Relaxed structures from a DFT study of an adatom of Au on free-standing monolayer arsenene (buckled honeycomb)

They can include metastable forms and reference structures, such as a clean host or a free molecule. Learned potentials proposed many of the starting structures, and made any amorphous part.

A slab (As72Au, net moment 1 μB), relaxed in rev-vdW-DF2:
73
Lattice="21.5585 0 0 -10.7793 18.6702 0 0 0 17" pbc="T T F"
As 3.622 0.016 6.942
As 21.529 0.017 6.942
As 12.576 15.523 6.942
As 17.951 -0.002 7.047
As -1.803 3.124 7.048
As 5.395 3.124 7.045
As 1.796 3.228 6.969
As -7.178 12.434 7.047
As 10.771 12.434 7.046
As -5.288 15.499 6.968
As 8.88 15.499 6.968
As -3.579 18.668 7.045
As 8.987 3.114 7.09
As 12.576 3.113 7.106
As 16.164 3.114 7.093
As -3.595 6.23 7.1
As -0.011 6.24 7.074
As 3.603 6.24 7.072
As 7.188 6.23 7.096
As 10.781 6.222 7.106
As 14.371 6.222 7.108
As -5.384 9.329 7.099
As -1.798 9.333 7.094
As 1.796 9.338 7.09
As 5.391 9.334 7.091
As 8.977 9.33 7.096
As 12.576 9.329 7.092
As -3.584 12.428 7.074
As 0.003 12.444 7.09
As 3.59 12.444 7.089
As 7.176 12.429 7.072
As -1.777 15.558 7.073
As 1.796 15.559 7.092
As 5.37 15.558 7.073
As 0.007 18.667 7.096
As 3.586 18.667 7.097
As 1.796 1.016 8.302
As -7.204 16.605 8.301
As 10.797 16.605 8.3
As 5.374 1.028 8.408
As 19.778 1.027 8.409
As 0.01 4.15 8.431
As 3.584 4.15 8.43
As -5.383 13.491 8.431
As 8.976 13.49 8.43
As 12.575 13.502 8.409
As -3.596 16.586 8.43
As 7.188 16.586 8.43
As 8.973 1.031 8.472
As 12.575 1.036 8.497
As 16.178 1.031 8.474
As 7.176 4.143 8.472
As 10.776 4.147 8.498
As 14.374 4.147 8.5
As 17.975 4.143 8.476
As -1.797 7.268 8.491
As 1.797 7.255 8.471
As 5.39 7.268 8.487
As 8.982 7.26 8.496
As 12.575 7.263 8.499
As 16.169 7.26 8.499
As -3.587 10.367 8.491
As 0 10.372 8.486
As 3.593 10.371 8.484
As 7.179 10.367 8.487
As 10.779 10.383 8.473
As 14.372 10.383 8.475
As -1.8 13.486 8.471
As 1.797 13.484 8.485
As 5.393 13.485 8.47
As 0.007 16.592 8.488
As 3.585 16.592 8.488
Au -8.984 17.629 10.058

A slab (As72Au, charge -1), relaxed in rev-vdW-DF2:
73
Lattice="21.5585 0 0 -10.7793 18.6702 0 0 0 17" pbc="T T F"
As 10.778 0.031 6.727
As -3.622 12.432 6.725
As 0 12.422 6.663
As 3.622 12.43 6.72
As -1.82 15.571 6.67
As 1.817 15.57 6.665
As 7.149 0.037 6.823
As 14.407 0.037 6.809
As -1.812 9.286 6.805
As 1.813 9.285 6.805
As -5.442 15.571 6.823
As 5.441 15.568 6.809
As 8.972 3.127 6.869
As 12.586 3.127 6.863
As 0.001 6.249 6.912
As 7.177 6.215 6.945
As 10.779 6.234 6.916
As 14.381 6.217 6.939
As 5.401 9.316 6.861
As 8.994 9.328 6.915
As 12.566 9.329 6.916
As 16.159 9.317 6.861
As 7.208 12.446 6.862
As 14.353 12.448 6.869
As 10.781 12.457 6.946
As -7.165 18.657 6.939
As 7.164 18.655 6.918
As 5.346 3.117 7.005
As 16.212 3.119 6.989
As 3.58 6.179 6.994
As 17.98 6.181 6.987
As 9.014 15.591 6.997
As 12.549 15.592 7.006
As 0.003 0.036 7.233
As -1.764 3.091 7.219
As 1.766 3.09 7.231
As -1.785 13.488 8.049
As 1.788 13.488 8.045
As 0.001 10.392 8.121
As -3.574 16.584 8.137
As 0.001 16.582 8.05
As 3.576 16.584 8.124
As 9.015 1.008 8.188
As 12.547 1.008 8.181
As -3.582 10.41 8.178
As 3.584 10.411 8.176
As -5.349 13.469 8.187
As 5.351 13.471 8.178
As 5.408 0.996 8.32
As 16.152 0.995 8.301
As 7.207 4.133 8.326
As 10.781 4.13 8.266
As 14.354 4.132 8.317
As -1.769 7.296 8.297
As 1.769 7.297 8.299
As 5.385 7.285 8.319
As 8.985 7.261 8.316
As 12.575 7.26 8.315
As 16.174 7.284 8.315
As 7.17 10.38 8.263
As 10.78 10.368 8.317
As 14.389 10.379 8.265
As 8.958 13.474 8.321
As 12.6 13.473 8.327
As -7.142 16.6 8.321
As 7.141 16.6 8.304
As 3.629 4.172 8.485
As 17.929 4.17 8.472
As 10.777 16.552 8.488
As 1.832 1.016 8.614
As 19.718 1.015 8.597
As -0.003 4.199 8.592
Au -0.014 2.085 10.337
